Relaxed structures: I4/mcm Mo2B(001) on F-43m BeS(100)

4 cells of Mo2B(001) on 10 of BeS(100), with [100] along [02-1]; the film is strained by −1.7% and −1.7% in the plane and +1.6% along its normal. The learned potential PET-MAD placed the film on the substrate, for up to three pairs of terminations. DFT then relaxed up to 6 Å on each side of the interface, with the rest of the substrate held and the rest of the film rigid, and the same atoms of each slab alone.

The interface (40 B, 80 Be, 80 Mo and 80 S atoms), relaxed in r2SCAN+rVV10:
280
Lattice="-3.4399 10.3196 0 -10.3196 -3.4399 0 0 0 44.8" pbc="T T F"
S -6.883 -1.716 6.823
S -10.322 1.724 6.823
S -3.443 1.724 6.823
S -6.883 5.164 6.823
S -3.443 8.604 6.823
Be -8.174 -1.722 8.247
Be -5.594 -1.722 8.248
Be -11.614 1.718 8.247
Be -9.034 1.718 8.248
Be -4.734 1.718 8.247
Be -2.154 1.718 8.248
Be -12.473 5.158 8.248
Be -8.174 5.158 8.247
Be -5.594 5.158 8.248
Be -4.734 8.598 8.247
S -8.6 -0.002 9.34
S -5.164 -0.002 9.341
S -1.72 -0.002 9.34
S -12.04 3.438 9.34
S -8.604 3.438 9.341
S -5.16 3.438 9.34
S -1.725 3.438 9.341
S -12.044 6.878 9.341
S -8.6 6.878 9.34
S -5.164 6.878 9.341
Be -10.322 -3.418 10.567
Be -10.322 -0.024 10.562
Be -6.882 0.022 10.567
Be -3.442 -0.024 10.562
Be -6.882 3.416 10.562
Be -10.322 3.462 10.567
Be -3.442 3.462 10.567
Be -10.322 6.855 10.562
Be -6.882 6.901 10.567
Be -3.442 6.855 10.562
S -10.319 -1.719 11.782
S -6.879 -1.723 11.759
S -10.319 1.717 11.759
S -6.88 1.721 11.782
S -3.44 1.717 11.759
S -10.319 5.161 11.782
S -6.879 5.157 11.759
S -3.44 5.16 11.782
S -6.88 8.6 11.782
S -3.44 8.597 11.759
Be -8.6 -1.72 12.979
Be -5.16 -1.72 12.979
Be -8.6 1.72 12.979
Be -5.16 1.72 12.979
Be -1.72 1.72 12.979
Be -12.04 5.16 12.979
Be -8.6 5.16 12.979
Be -5.16 5.16 12.979
Be -1.72 5.16 12.979
Be -5.16 8.6 12.979
S -8.6 0 14.196
S -5.16 0 14.196
S -1.72 0 14.196
S -12.04 3.44 14.196
S -8.6 3.44 14.196
S -5.16 3.44 14.196
S -1.72 3.44 14.196
S -12.04 6.88 14.196
S -8.6 6.88 14.196
S -5.16 6.88 14.196
Be -10.32 0 15.412
Be -6.88 0 15.412
Be -3.44 0 15.412
Be 0 0 15.412
Be -10.32 3.44 15.412
Be -6.88 3.44 15.412
Be -3.44 3.44 15.412
Be -10.32 6.88 15.412
Be -6.88 6.88 15.412
Be -3.44 6.88 15.412
S -10.32 -1.72 16.628
S -6.88 -1.72 16.628
S -10.32 1.72 16.628
S -6.88 1.72 16.628
S -3.44 1.72 16.628
S -10.32 5.16 16.628
S -6.88 5.16 16.628
S -3.44 5.16 16.628
S -6.88 8.6 16.628
S -3.44 8.6 16.628
Be -8.6 -1.72 17.844
Be -5.16 -1.72 17.844
Be -8.6 1.72 17.844
Be -5.16 1.72 17.844
Be -1.72 1.72 17.844
Be -12.04 5.16 17.844
Be -8.6 5.16 17.844
Be -5.16 5.16 17.844
Be -1.72 5.16 17.844
Be -5.16 8.6 17.844
S -8.6 0 19.06
S -5.16 0 19.06
S -1.72 0 19.06
S -12.04 3.44 19.06
S -8.6 3.44 19.06
S -5.16 3.44 19.06
S -1.72 3.44 19.06
S -12.04 6.88 19.06
S -8.6 6.88 19.06
S -5.16 6.88 19.06
Be -10.32 0 20.277
Be -6.88 0 20.277
Be -3.44 0 20.277
Be 0 0 20.277
Be -10.32 3.44 20.277
Be -6.88 3.44 20.277
Be -3.44 3.44 20.277
Be -10.32 6.88 20.277
Be -6.88 6.88 20.277
Be -3.44 6.88 20.277
S -10.339 -1.716 21.47
S -6.89 -1.705 21.502
S -10.319 1.727 21.502
S -6.879 1.72 21.494
S -3.44 1.713 21.502
S -6.87 5.144 21.502
S -10.326 5.161 21.469
S -3.421 5.155 21.47
S -6.873 8.598 21.469
S -3.44 8.6 21.503
Be -8.656 -1.664 22.684
Be -5.128 -1.695 22.676
Be -8.59 1.739 22.711
Be -5.168 1.702 22.712
Be -1.705 1.695 22.716
Be -8.631 5.135 22.676
Be -5.104 5.104 22.684
Be -12.017 5.184 22.702
Be -1.735 5.185 22.716
Be -5.183 8.575 22.702
S -8.6 6.88 23.835
S -1.762 -0.052 23.937
S -8.645 0.037 23.948
S -5.114 3.404 23.949
S -1.719 3.44 23.904
S -11.997 3.491 23.938
S -5.118 6.809 23.884
S -12.081 6.951 23.883
S -5.139 -0.012 23.95
S -8.619 3.451 23.951
Be -6.881 6.626 24.973
Be -10.319 7.133 24.973
Be -6.889 -0.096 25.058
Be -6.87 3.538 25.061
Be -3.421 6.956 25.126
Be -3.459 10.243 25.124
Be -10.366 0.26 25.217
Be -3.392 3.181 25.216
Be -3.467 0.106 25.336
Be -10.292 3.333 25.336
S -10.719 -1.714 26.023
S -3.036 5.152 26.023
S -10.395 5.404 26.013
S -6.8 8.355 26.013
S -6.877 1.718 26.207
Mo -2.293 1.443 27.555
Mo -11.461 1.994 27.554
Mo -12.101 4.928 27.631
Mo -5.091 8.828 27.63
Mo -4.877 -1.418 27.734
Mo -7.186 -0.266 27.703
Mo -4.904 1.375 27.664
Mo -8.85 2.06 27.665
Mo -6.567 3.7 27.705
Mo -8.876 4.854 27.732
Mo -6.635 6.493 27.715
Mo -10.561 7.262 27.718
Mo -10.07 -3.188 27.797
Mo -10.004 -0.334 27.769
Mo -3.75 3.772 27.769
Mo -3.686 6.624 27.798
B -1.717 3.438 28.738
B -3.414 -0.054 28.809
B -10.339 3.491 28.808
B -8.597 6.878 28.805
B -8.589 -1.741 28.86
B -5.166 5.178 28.86
B -6.877 1.717 29.041
B -3.437 8.598 29.188
Mo -6.58 -2.026 30.082
Mo -10.614 -1.396 30.075
Mo -1.48 -0.295 30.06
Mo -8.304 0.253 30.08
Mo -5.397 0.302 30.082
Mo -10.642 1.456 30.056
Mo -3.111 1.981 30.057
Mo -8.356 3.134 30.081
Mo -5.449 3.183 30.08
Mo -12.273 3.731 30.06
Mo -3.139 4.832 30.075
Mo -9.995 5.432 30.052
Mo -7.173 5.463 30.082
Mo -12.293 6.63 30.117
Mo -4.9 7.126 30.118
Mo -7.198 8.324 30.052
B -6.877 1.718 31.193
B -3.437 8.598 31.18
B -8.603 -1.711 31.306
B -3.439 0.004 31.318
B -10.314 3.432 31.318
B -1.717 3.438 31.321
B -5.151 5.147 31.306
B -8.597 6.878 31.314
Mo -10.013 -3.176 32.489
Mo -4.845 -1.448 32.492
Mo -10.039 -0.307 32.499
Mo -7.185 -0.267 32.486
Mo -4.891 1.414 32.493
Mo -2.024 1.44 32.501
Mo -11.729 1.996 32.501
Mo -8.863 2.022 32.493
Mo -6.569 3.703 32.486
Mo -3.715 3.744 32.5
Mo -11.773 4.85 32.481
Mo -8.909 4.883 32.492
Mo -6.595 6.564 32.5
Mo -3.74 6.612 32.49
Mo -10.599 7.193 32.5
Mo -5.42 8.906 32.481
B -8.597 -1.721 33.692
B -3.437 -0.001 33.692
B -6.876 1.717 33.698
B -10.317 3.439 33.692
B -1.716 3.437 33.698
B -5.157 5.159 33.692
B -8.596 6.877 33.698
B -3.436 8.597 33.698
Mo -6.608 -2.042 34.905
Mo -10.586 -1.404 34.906
Mo -1.448 -0.323 34.905
Mo -8.278 0.268 34.906
Mo -5.426 0.316 34.906
Mo -10.637 1.45 34.906
Mo -3.119 1.988 34.906
Mo -8.328 3.117 34.905
Mo -5.478 3.17 34.906
Mo -12.306 3.756 34.906
Mo -3.168 4.837 34.905
Mo -9.998 5.428 34.906
Mo -7.146 5.476 34.906
Mo -12.357 6.609 34.906
Mo -4.838 7.148 34.906
Mo -7.197 8.329 34.906
B -8.597 -1.724 36.123
B -3.437 -0.004 36.123
B -6.875 1.719 36.12
B -10.316 3.436 36.123
B -1.715 3.439 36.12
B -5.157 5.156 36.123
B -8.595 6.879 36.12
B -3.435 8.598 36.12
Mo -10.002 -3.169 37.282
Mo -4.843 -1.449 37.282
Mo -10.044 -0.318 37.28
Mo -7.19 -0.275 37.279
Mo -4.884 1.402 37.28
Mo -2.03 1.445 37.279
Mo -11.722 1.991 37.282
Mo -8.87 2.03 37.279
Mo -6.562 3.711 37.282
Mo -3.71 3.75 37.279
Mo -11.764 4.842 37.28
Mo -8.909 4.885 37.279
Mo -6.604 6.562 37.28
Mo -3.75 6.605 37.279
Mo -10.59 7.19 37.279
Mo -5.43 8.91 37.279
B -8.596 -1.723 38.002
B -3.436 -0.003 38.002
B -6.876 1.716 38.002
B -10.316 3.437 38.002
B -1.717 3.436 38.002
B -5.156 5.157 38.002
B -8.596 6.876 38.002
B -3.437 8.595 38.002

The strained slab of I4/mcm Mo2B(001) alone (40 B and 80 Mo atoms), relaxed in r2SCAN+rVV10:
120
Lattice="-3.4399 10.3196 0 -10.3196 -3.4399 0 0 0 24" pbc="T T F"
Mo -10.065 -3.266 6.877
Mo -4.905 -1.546 6.877
Mo -10.14 -0.251 6.878
Mo -7.126 -0.177 6.878
Mo -4.98 1.469 6.878
Mo -1.966 1.543 6.878
Mo -11.784 1.894 6.877
Mo -8.77 1.97 6.878
Mo -6.625 3.614 6.877
Mo -3.61 3.691 6.877
Mo -11.86 4.909 6.878
Mo -8.846 4.983 6.878
Mo -6.7 6.629 6.878
Mo -3.686 6.704 6.878
Mo -10.49 7.13 6.878
Mo -5.33 8.85 6.877
B -8.596 -1.72 7.769
B -3.436 -0.001 7.769
B -10.316 3.439 7.769
B -5.156 5.159 7.769
B -6.875 1.719 8.17
B -1.715 3.439 8.171
B -8.595 6.879 8.17
B -3.435 8.599 8.171
Mo -6.653 -2.017 9.197
Mo -10.537 -1.425 9.198
Mo -1.493 -0.297 9.197
Mo -8.299 0.221 9.197
Mo -5.378 0.295 9.198
Mo -10.611 1.497 9.197
Mo -3.139 1.941 9.198
Mo -8.373 3.143 9.197
Mo -5.452 3.216 9.197
Mo -12.257 3.735 9.197
Mo -3.213 4.863 9.197
Mo -10.019 5.381 9.197
Mo -7.097 5.455 9.198
Mo -12.331 6.656 9.197
Mo -4.859 7.101 9.198
Mo -7.171 8.376 9.197
B -6.875 1.719 10.304
B -1.715 3.439 10.303
B -8.595 6.879 10.304
B -3.435 8.599 10.303
B -8.595 -1.721 10.511
B -3.435 -0.001 10.511
B -10.315 3.439 10.511
B -5.155 5.159 10.511
Mo -10.013 -3.185 11.613
Mo -4.853 -1.465 11.613
Mo -10.059 -0.303 11.613
Mo -7.176 -0.258 11.613
Mo -4.899 1.417 11.613
Mo -2.017 1.462 11.613
Mo -11.733 1.975 11.613
Mo -8.852 2.021 11.613
Mo -6.573 3.695 11.613
Mo -3.692 3.741 11.613
Mo -11.779 4.857 11.613
Mo -8.896 4.902 11.613
Mo -6.619 6.577 11.613
Mo -3.737 6.622 11.613
Mo -10.572 7.181 11.613
Mo -5.412 8.9 11.613
B -8.595 -1.72 12.811
B -3.435 0 12.811
B -6.875 1.718 12.816
B -10.315 3.44 12.811
B -1.715 3.438 12.816
B -5.155 5.16 12.811
B -8.595 6.878 12.816
B -3.435 8.598 12.816
Mo -6.606 -2.042 14.024
Mo -10.584 -1.403 14.025
Mo -1.446 -0.322 14.024
Mo -8.277 0.269 14.025
Mo -5.425 0.317 14.025
Mo -10.636 1.45 14.025
Mo -3.117 1.989 14.025
Mo -8.326 3.118 14.024
Mo -5.476 3.17 14.025
Mo -12.304 3.757 14.025
Mo -3.166 4.838 14.024
Mo -9.997 5.429 14.025
Mo -7.144 5.477 14.025
Mo -12.356 6.61 14.025
Mo -4.837 7.149 14.025
Mo -7.196 8.33 14.025
B -8.595 -1.723 15.241
B -3.435 -0.003 15.241
B -6.873 1.719 15.239
B -10.315 3.437 15.241
B -1.713 3.439 15.239
B -5.155 5.157 15.241
B -8.593 6.879 15.239
B -3.433 8.599 15.239
Mo -10.001 -3.168 16.401
Mo -4.841 -1.449 16.401
Mo -10.043 -0.317 16.399
Mo -7.188 -0.274 16.397
Mo -4.883 1.403 16.399
Mo -2.028 1.446 16.397
Mo -11.721 1.991 16.401
Mo -8.869 2.031 16.398
Mo -6.561 3.711 16.401
Mo -3.709 3.751 16.398
Mo -11.763 4.843 16.399
Mo -8.908 4.886 16.397
Mo -6.603 6.563 16.399
Mo -3.748 6.606 16.397
Mo -10.589 7.191 16.398
Mo -5.429 8.91 16.398
B -8.594 -1.722 17.121
B -3.434 -0.002 17.121
B -6.875 1.716 17.12
B -10.314 3.438 17.121
B -1.715 3.436 17.12
B -5.154 5.158 17.121
B -8.595 6.876 17.12
B -3.435 8.596 17.12

The interface (40 B, 80 Be, 80 Mo and 80 S atoms), relaxed in r2SCAN+rVV10:
280
Lattice="-3.4399 10.3196 0 -10.3196 -3.4399 0 0 0 43.2" pbc="T T F"
Be -6.879 0.002 6.612
Be 0 0.002 6.612
Be -10.319 3.442 6.612
Be -3.439 3.442 6.612
Be -6.879 6.881 6.612
S -6.879 -1.857 6.777
S -10.322 -1.58 6.776
S -10.319 1.583 6.777
S -3.44 1.583 6.777
S -6.882 1.859 6.776
S -6.879 5.022 6.777
S -10.322 5.299 6.776
S -3.443 5.299 6.776
S -3.439 8.462 6.777
S -6.882 8.739 6.776
Be -8.601 -1.721 8.028
Be -8.599 1.717 8.03
Be -5.161 1.719 8.028
Be -1.719 1.717 8.03
Be -12.039 5.157 8.03
Be -8.601 5.159 8.028
Be -5.159 5.157 8.03
Be -1.721 5.159 8.028
Be -8.599 8.596 8.03
Be -5.161 8.598 8.028
S -8.594 -0.001 9.254
S -5.166 -0.002 9.253
S -1.714 -0.001 9.254
S -12.034 3.439 9.254
S -8.605 3.438 9.253
S -5.154 3.439 9.254
S -1.726 3.438 9.253
S -12.045 6.878 9.253
S -8.594 6.879 9.254
S -5.166 6.878 9.253
Be -10.319 0 10.463
Be -6.88 0 10.471
Be -3.439 0 10.463
Be 0 0 10.471
Be -10.32 3.44 10.471
Be -6.879 3.44 10.463
Be -3.44 3.44 10.471
Be -10.319 6.88 10.463
Be -6.88 6.88 10.471
Be -3.439 6.88 10.463
S -10.32 -1.72 11.666
S -6.88 -1.72 11.666
S -10.32 1.72 11.666
S -6.88 1.72 11.666
S -3.44 1.72 11.666
S -10.32 5.16 11.666
S -6.88 5.16 11.666
S -3.44 5.16 11.666
S -6.88 8.6 11.666
S -3.44 8.6 11.666
Be -8.6 -1.72 12.883
Be -5.16 -1.72 12.883
Be -8.6 1.72 12.883
Be -5.16 1.72 12.883
Be -1.72 1.72 12.883
Be -12.04 5.16 12.883
Be -8.6 5.16 12.883
Be -5.16 5.16 12.883
Be -1.72 5.16 12.883
Be -5.16 8.6 12.883
S -8.6 0 14.099
S -5.16 0 14.099
S -1.72 0 14.099
S -12.04 3.44 14.099
S -8.6 3.44 14.099
S -5.16 3.44 14.099
S -1.72 3.44 14.099
S -12.04 6.88 14.099
S -8.6 6.88 14.099
S -5.16 6.88 14.099
Be -10.32 0 15.315
Be -6.88 0 15.315
Be -3.44 0 15.315
Be 0 0 15.315
Be -10.32 3.44 15.315
Be -6.88 3.44 15.315
Be -3.44 3.44 15.315
Be -10.32 6.88 15.315
Be -6.88 6.88 15.315
Be -3.44 6.88 15.315
S -10.32 -1.72 16.531
S -6.88 -1.72 16.531
S -10.32 1.72 16.531
S -6.88 1.72 16.531
S -3.44 1.72 16.531
S -10.32 5.16 16.531
S -6.88 5.16 16.531
S -3.44 5.16 16.531
S -6.88 8.6 16.531
S -3.44 8.6 16.531
Be -8.6 -1.72 17.747
Be -5.16 -1.72 17.747
Be -8.6 1.72 17.747
Be -5.16 1.72 17.747
Be -1.72 1.72 17.747
Be -12.04 5.16 17.747
Be -8.6 5.16 17.747
Be -5.16 5.16 17.747
Be -1.72 5.16 17.747
Be -5.16 8.6 17.747
S -8.6 0 18.963
S -5.16 0 18.963
S -1.72 0 18.963
S -12.04 3.44 18.963
S -8.6 3.44 18.963
S -5.16 3.44 18.963
S -1.72 3.44 18.963
S -12.04 6.88 18.963
S -8.6 6.88 18.963
S -5.16 6.88 18.963
Be -10.308 -3.422 20.178
Be -10.305 -0.02 20.166
Be -6.895 -0.018 20.185
Be -3.446 0.003 20.16
Be -10.314 3.449 20.169
Be -3.452 3.441 20.186
Be -6.873 3.455 20.186
Be -10.321 6.883 20.182
Be -6.866 6.87 20.182
Be -3.457 6.865 20.163
S -10.289 -1.706 21.415
S -6.907 -1.726 21.424
S -10.312 1.69 21.373
S -6.902 1.706 21.39
S -3.466 1.7 21.36
S -10.285 5.169 21.369
S -6.837 5.178 21.428
S -3.476 5.184 21.409
S -6.879 8.595 21.403
S -3.439 8.577 21.377
Be -8.613 1.95 22.5
Be -5.144 8.883 22.459
Be -5.181 -1.72 22.646
Be -5.179 1.686 22.614
Be -1.743 1.729 22.555
Be -12.005 5.121 22.569
Be -1.727 5.148 22.58
Be -8.565 5.192 22.626
Be -8.598 -1.795 22.724
Be -5.153 5.079 22.707
S -11.83 3.42 23.709
S -1.913 3.416 23.704
S -5.308 -0.018 23.808
S -1.626 0.06 23.819
S -5.171 3.354 23.815
S -8.603 3.479 23.81
S -12.158 6.745 23.819
S -8.459 6.902 23.839
S -8.56 -0.318 24.417
Be -3.481 -0.125 24.541
S -5.203 6.644 24.547
Be -10.313 6.926 24.532
Be -10.534 0.105 24.636
Be -3.187 6.646 24.639
Be -6.895 3.361 24.995
Mo -4.788 2.962 26.263
Mo -11.835 3.399 26.328
Mo -1.974 3.403 26.287
Mo -9.029 3.776 26.275
Mo -9.959 -1.502 26.415
Mo -7.229 -1.473 26.424
Mo -4.917 0.267 26.42
Mo -2.061 0.324 26.379
Mo -7.329 1.209 26.357
Mo -6.522 5.478 26.416
Mo -11.737 6.4 26.354
Mo -8.925 6.489 26.429
Mo -6.648 8.198 26.399
Mo -3.877 8.256 26.422
Mo -3.859 5.386 26.5
Mo -10.032 1.412 26.584
B -6.91 3.343 27.156
B -8.64 8.54 27.433
B -3.46 10.255 27.355
B -3.419 1.693 27.506
B -10.393 5.061 27.542
B -8.642 -0.092 27.683
B -1.787 5.097 27.704
B -5.215 6.851 27.69
Mo -8.95 -2.114 28.727
Mo -3.796 -0.34 28.743
Mo -1.48 1.362 28.715
Mo -8.255 1.966 28.727
Mo -5.486 1.99 28.702
Mo -3.19 3.634 28.747
Mo -8.346 4.737 28.713
Mo -5.568 4.768 28.723
Mo -12.361 5.39 28.717
Mo -4.885 8.864 28.723
Mo -6.613 -0.4 28.752
Mo -10.629 0.222 28.797
Mo -10.649 3.095 28.759
Mo -3.215 6.521 28.773
Mo -10.031 7.089 28.754
Mo -7.229 7.145 28.751
B -8.619 -0.071 29.897
B -3.481 1.646 29.941
B -10.356 5.094 29.927
B -1.765 5.092 29.942
B -5.218 6.813 29.88
B -6.915 3.368 30.034
B -8.634 8.534 30.007
B -3.479 10.251 29.98
Mo -10.039 -1.515 31.159
Mo -7.207 -1.485 31.158
Mo -4.886 0.217 31.158
Mo -2.027 0.249 31.154
Mo -10.075 1.351 31.162
Mo -7.228 1.363 31.16
Mo -4.916 3.049 31.163
Mo -2.067 3.097 31.16
Mo -11.769 3.647 31.158
Mo -8.921 3.689 31.163
Mo -6.608 5.379 31.155
Mo -3.765 5.391 31.155
Mo -11.805 6.489 31.154
Mo -8.95 6.521 31.162
Mo -6.627 8.223 31.158
Mo -3.798 8.25 31.155
B -8.638 -0.07 32.358
B -3.478 1.651 32.358
B -6.917 3.369 32.363
B -10.358 5.09 32.358
B -1.758 5.089 32.363
B -5.198 6.81 32.358
B -8.637 8.528 32.363
B -3.477 10.248 32.363
Mo -8.959 -2.059 33.572
Mo -6.649 -0.391 33.571
Mo -3.799 -0.339 33.572
Mo -10.627 0.248 33.571
Mo -1.489 1.329 33.571
Mo -8.32 1.919 33.572
Mo -5.467 1.968 33.571
Mo -10.679 3.101 33.572
Mo -3.16 3.639 33.572
Mo -8.369 4.769 33.571
Mo -5.519 4.821 33.572
Mo -12.347 5.407 33.571
Mo -3.209 6.489 33.571
Mo -10.04 7.079 33.572
Mo -7.187 7.127 33.571
Mo -4.88 8.799 33.572
B -8.638 -0.072 34.788
B -3.478 1.648 34.788
B -6.916 3.37 34.786
B -10.358 5.088 34.788
B -1.756 5.09 34.786
B -5.198 6.807 34.788
B -8.636 8.53 34.786
B -3.476 10.25 34.786
Mo -10.044 -1.518 35.948
Mo -7.191 -1.479 35.945
Mo -4.884 0.202 35.948
Mo -2.032 0.241 35.945
Mo -10.085 1.334 35.945
Mo -7.231 1.376 35.944
Mo -4.926 3.053 35.945
Mo -2.071 3.096 35.944
Mo -11.764 3.642 35.948
Mo -8.911 3.681 35.945
Mo -6.604 5.362 35.948
Mo -3.752 5.401 35.945
Mo -11.805 6.493 35.945
Mo -8.951 6.536 35.944
Mo -6.646 8.213 35.945
Mo -3.791 8.256 35.944
B -8.637 -0.072 36.668
B -3.477 1.648 36.668
B -6.918 3.367 36.667
B -10.357 5.088 36.668
B -1.758 5.087 36.667
B -5.197 6.808 36.668
B -8.637 8.527 36.667
B -3.478 10.247 36.667
